Relaxed crystal structures

Nb4MnC4 (I4/m), relaxed in r2SCAN:
{"group": "I4/m", "cell": {"a": 7.02, "c": 4.447}, "sites": [["Mn", "2a", 0, 0, 0], ["Nb", "8h", 0.3827, 0.1839, 0], ["C", "8h", 0.2926, 0.9021, 0]]}

Nb4CrC4 (I4/m), relaxed in r2SCAN:
{"group": "I4/m", "cell": {"a": 7.021, "c": 4.445}, "sites": [["Cr", "2a", 0, 0, 0], ["Nb", "8h", 0.3827, 0.1835, 0], ["C", "8h", 0.2939, 0.9015, 0]]}

Nb4CrC4 (I4/m), relaxed in PBEsol:
{"group": "I4/m", "cell": {"a": 6.819, "c": 4.431}, "sites": [["Cr", "2a", 0, 0, 0], ["Nb", "8h", 0.3926, 0.1932, 0], ["C", "8h", 0.2892, 0.9055, 0]]}

NbCr2C2 (Cmcm), relaxed in r2SCAN:
{"group": "Cmcm", "cell": {"a": 2.948, "b": 9.748, "c": 7.633}, "sites": [["Nb", "4c", 0, 0.4055, 0.25], ["Cr", "8f", 0, 0.1383, 0.0856], ["C", "4b", 0, 0.5, 0], ["C", "4c", 0, 0.7449, 0.25]]}

NbCr2C2 (P-3m1), relaxed in r2SCAN:
{"group": "P-3m1", "cell": {"a": 3.067, "c": 6.862}, "sites": [["Nb", "1a", 0, 0, 0], ["C", "2d", "1/3", "2/3", 0.2023], ["Cr", "2d", "1/3", "2/3", 0.6624]]}

NbCr4C3 (R-3m), relaxed in r2SCAN:
{"group": "R-3m", "cell": {"a": 3.035, "c": 33.577}, "sites": [["Nb", "3a", 0, 0, 0], ["Cr", "6c", 0, 0, 0.403], ["Cr", "6c", 0, 0, 0.1971], ["C", "6c", 0, 0, 0.2917], ["C", "3b", 0, 0, 0.5]]}

NbCr3C3 (R3m), relaxed in r2SCAN:
{"group": "R3m", "cell": {"a": 3.082, "c": 27.017}, "sites": [["Nb", "3a", 0, 0, 0.3835], ["Cr", "3a", 0, 0, 0.1362], ["Cr", "3a", 0, 0, 0.6298], ["Cr", "3a", 0, 0, 0.8849], ["C", "3a", 0, 0, 0.0017], ["C", "3a", 0, 0, 0.2456], ["C", "3a", 0, 0, 0.7684]]}

Nb2Cr3C4 (R-3m), relaxed in r2SCAN:
{"group": "R-3m", "cell": {"a": 3.075, "c": 35.293}, "sites": [["Cr", "3a", 0, 0, 0], ["Cr", "6c", 0, 0, 0.1982], ["Nb", "6c", 0, 0, 0.403], ["C", "6c", 0, 0, 0.1095], ["C", "6c", 0, 0, 0.3004]]}

Nb2Cr2C3 (R-3m), relaxed in r2SCAN:
{"group": "R-3m", "cell": {"a": 3.088, "c": 28.334}, "sites": [["Nb", "6c", 0, 0, 0.3805], ["Cr", "6c", 0, 0, 0.1276], ["C", "3a", 0, 0, 0], ["C", "6c", 0, 0, 0.2374]]}

NbCr2C2 (P63/mmc), relaxed in r2SCAN:
{"group": "P6_3/mmc", "cell": {"a": 3.048, "c": 13.945}, "sites": [["Nb", "2b", 0, 0, 0.25], ["C", "4f", "1/3", "2/3", 0.1469], ["Cr", "4f", "1/3", "2/3", 0.5801]]}

NbCr2C2 (P-3m1), relaxed in PBEsol:
{"group": "P-3m1", "cell": {"a": 3.224, "c": 5.617}, "sites": [["Nb", "1a", 0, 0, 0], ["C", "2d", "1/3", "2/3", 0.2578], ["Cr", "2d", "1/3", "2/3", 0.6381]]}
